Relaxed structures: Nb6Al7

In Nb6Al7, one Al atom in 28 (6-fold site) was replaced by Co or Hg. All runs used one cell of 52 atoms, in which the atoms and the lattice relaxed.

Nb6Al7 (R-3m), relaxed in r2SCAN+rVV10:
{"group": "R-3m", "cell": {"a": 5.157, "c": 27.397}, "sites": [["Al", "3a", 0, 0, 0], ["Al", "18h", 0.0048, 0.5024, 0.4117], ["Nb", "6c", 0, 0, 0.166], ["Nb", "6c", 0, 0, 0.352], ["Nb", "6c", 0, 0, 0.4551]]}

Nb6Al7 (R-3m), relaxed in HSE06:
{"group": "R-3m", "cell": {"a": 5.155, "c": 27.349}, "sites": [["Al", "3a", 0, 0, 0], ["Al", "18h", 0.0048, 0.5024, 0.4122], ["Nb", "6c", 0, 0, 0.1657], ["Nb", "6c", 0, 0, 0.3522], ["Nb", "6c", 0, 0, 0.4551]]}

Nb6Al7 (R-3m), relaxed in HSE03:
{"group": "R-3m", "cell": {"a": 5.158, "c": 27.372}, "sites": [["Al", "3a", 0, 0, 0], ["Al", "18h", 0.0048, 0.5024, 0.4121], ["Nb", "6c", 0, 0, 0.1658], ["Nb", "6c", 0, 0, 0.3522], ["Nb", "6c", 0, 0, 0.455]]}

Co substituting for Al (6-fold site) in Nb6Al7 (R-3m), 1 in 28, relaxed in r2SCAN:
{"group": "R-3m", "cell": {"a": 10.326, "c": 27.264}, "sites": [["Al", "9e", 0, 0.5, 0], ["Al", "18h", 0.0821, 0.1642, 0.2543], ["Al", "18h", 0.0827, 0.1655, 0.0712], ["Al", "36i", 0.0032, 0.2522, 0.5883], ["Co", "3a", 0, 0, 0], ["Nb", "6c", 0, 0, 0.1633], ["Nb", "6c", 0, 0, 0.3517], ["Nb", "6c", 0, 0, 0.4553], ["Nb", "18h", 0.0026, 0.5013, 0.8331], ["Nb", "18h", 0.0028, 0.5014, 0.545], ["Nb", "18h", 0.0045, 0.5022, 0.3524]]}

Co substituting for Al (6-fold site) in Nb6Al7 (R-3m), 1 in 28, relaxed in PBEsol:
{"group": "R-3m", "cell": {"a": 10.28, "c": 27.116}, "sites": [["Al", "9e", 0, 0.5, 0], ["Al", "18h", 0.082, 0.164, 0.2542], ["Al", "18h", 0.0829, 0.1658, 0.0713], ["Al", "36i", 0.0032, 0.2522, 0.5881], ["Co", "3a", 0, 0, 0], ["Nb", "6c", 0, 0, 0.1633], ["Nb", "6c", 0, 0, 0.3516], ["Nb", "6c", 0, 0, 0.4554], ["Nb", "18h", 0.0028, 0.5014, 0.5449], ["Nb", "18h", 0.0029, 0.5015, 0.8331], ["Nb", "18h", 0.0042, 0.5021, 0.3524]]}

Co substituting for Al (6-fold site) in Nb6Al7 (R-3m), 1 in 28, relaxed in r2SCAN+rVV10:
{"group": "R-3m", "cell": {"a": 10.305, "c": 27.22}, "sites": [["Al", "9e", 0, 0.5, 0], ["Al", "18h", 0.0821, 0.1642, 0.2543], ["Al", "18h", 0.0828, 0.1655, 0.0712], ["Al", "36i", 0.0032, 0.2522, 0.5884], ["Co", "3a", 0, 0, 0], ["Nb", "6c", 0, 0, 0.1633], ["Nb", "6c", 0, 0, 0.3516], ["Nb", "6c", 0, 0, 0.4554], ["Nb", "18h", 0.0026, 0.5013, 0.8331], ["Nb", "18h", 0.0029, 0.5014, 0.5449], ["Nb", "18h", 0.0043, 0.5022, 0.3524]]}

Co substituting for Al (6-fold site) in Nb6Al7 (R-3m), 1 in 28, relaxed in HSE06:
{"group": "R-3m", "cell": {"a": 10.302, "c": 27.155}, "sites": [["Al", "9e", 0, 0.5, 0], ["Al", "18h", 0.082, 0.164, 0.2538], ["Al", "18h", 0.0827, 0.1653, 0.0707], ["Al", "36i", 0.0033, 0.2524, 0.5879], ["Co", "3a", 0, 0, 0], ["Nb", "6c", 0, 0, 0.1628], ["Nb", "6c", 0, 0, 0.3516], ["Nb", "6c", 0, 0, 0.4556], ["Nb", "18h", 0.0032, 0.5016, 0.833], ["Nb", "18h", 0.0036, 0.5018, 0.545], ["Nb", "18h", 0.0059, 0.5029, 0.3527]]}

Co substituting for Al (6-fold site) in Nb6Al7 (R-3m), 1 in 28, relaxed in HSE03:
{"group": "R-3m", "cell": {"a": 10.308, "c": 27.18}, "sites": [["Al", "9e", 0, 0.5, 0], ["Al", "18h", 0.082, 0.1641, 0.2538], ["Al", "18h", 0.0827, 0.1654, 0.0707], ["Al", "36i", 0.0033, 0.2524, 0.588], ["Co", "3a", 0, 0, 0], ["Nb", "6c", 0, 0, 0.1628], ["Nb", "6c", 0, 0, 0.3516], ["Nb", "6c", 0, 0, 0.4555], ["Nb", "18h", 0.0031, 0.5015, 0.833], ["Nb", "18h", 0.0034, 0.5017, 0.545], ["Nb", "18h", 0.0056, 0.5028, 0.3526]]}

Hg substituting for Al (6-fold site) in Nb6Al7 (R-3m), 1 in 28, relaxed in r2SCAN:
{"group": "R-3m", "cell": {"a": 10.353, "c": 27.466}, "sites": [["Al", "9e", 0, 0.5, 0], ["Al", "18h", 0.0821, 0.1643, 0.2548], ["Al", "18h", 0.0849, 0.1697, 0.0792], ["Al", "36i", 0.0025, 0.2514, 0.5883], ["Hg", "3a", 0, 0, 0], ["Nb", "6c", 0, 0, 0.1655], ["Nb", "6c", 0, 0, 0.3516], ["Nb", "6c", 0, 0, 0.4552], ["Nb", "18h", 0.0004, 0.5002, 0.455], ["Nb", "18h", 0.0006, 0.5003, 0.1658], ["Nb", "18h", 0.0066, 0.5033, 0.3524]]}

Hg substituting for Al (6-fold site) in Nb6Al7 (R-3m), 1 in 28, relaxed in PBEsol:
{"group": "R-3m", "cell": {"a": 10.307, "c": 27.311}, "sites": [["Al", "9e", 0, 0.5, 0], ["Al", "18h", 0.0821, 0.1642, 0.2546], ["Al", "18h", 0.0849, 0.1698, 0.0794], ["Al", "36i", 0.0026, 0.2514, 0.5882], ["Hg", "3a", 0, 0, 0], ["Nb", "6c", 0, 0, 0.1656], ["Nb", "6c", 0, 0, 0.3516], ["Nb", "6c", 0, 0, 0.4553], ["Nb", "18h", 0.0003, 0.5001, 0.4551], ["Nb", "18h", 0.0007, 0.5003, 0.1659], ["Nb", "18h", 0.0061, 0.5031, 0.3524]]}

Hg substituting for Al (6-fold site) in Nb6Al7 (R-3m), 1 in 28, relaxed in r2SCAN+rVV10:
{"group": "R-3m", "cell": {"a": 10.332, "c": 27.419}, "sites": [["Al", "9e", 0, 0.5, 0], ["Al", "18h", 0.0821, 0.1643, 0.2548], ["Al", "18h", 0.0849, 0.1697, 0.0792], ["Al", "36i", 0.0025, 0.2514, 0.5884], ["Hg", "3a", 0, 0, 0], ["Nb", "6c", 0, 0, 0.1655], ["Nb", "6c", 0, 0, 0.3516], ["Nb", "6c", 0, 0, 0.4553], ["Nb", "18h", 0.0003, 0.5001, 0.4551], ["Nb", "18h", 0.0006, 0.5003, 0.1658], ["Nb", "18h", 0.0063, 0.5031, 0.3523]]}

Hg substituting for Al (6-fold site) in Nb6Al7 (R-3m), 1 in 28, relaxed in HSE06:
{"group": "R-3m", "cell": {"a": 10.328, "c": 27.379}, "sites": [["Al", "9e", 0, 0.5, 0], ["Al", "18h", 0.0821, 0.1642, 0.2543], ["Al", "18h", 0.0848, 0.1697, 0.0795], ["Al", "36i", 0.0026, 0.2515, 0.5879], ["Hg", "3a", 0, 0, 0], ["Nb", "6c", 0, 0, 0.1652], ["Nb", "6c", 0, 0, 0.3515], ["Nb", "6c", 0, 0, 0.4554], ["Nb", "18h", 0.0002, 0.5001, 0.4551], ["Nb", "18h", 0.0004, 0.5002, 0.1656], ["Nb", "18h", 0.0069, 0.5034, 0.3525]]}

Hg substituting for Al (6-fold site) in Nb6Al7 (R-3m), 1 in 28, relaxed in HSE03:
{"group": "R-3m", "cell": {"a": 10.335, "c": 27.402}, "sites": [["Al", "9e", 0, 0.5, 0], ["Al", "18h", 0.0821, 0.1642, 0.2544], ["Al", "18h", 0.0849, 0.1697, 0.0795], ["Al", "36i", 0.0026, 0.2515, 0.588], ["Hg", "3a", 0, 0, 0], ["Nb", "6c", 0, 0, 0.1653], ["Nb", "6c", 0, 0, 0.3516], ["Nb", "6c", 0, 0, 0.4553], ["Nb", "18h", 0.0003, 0.5001, 0.4551], ["Nb", "18h", 0.0005, 0.5003, 0.1657], ["Nb", "18h", 0.0069, 0.5034, 0.3525]]}
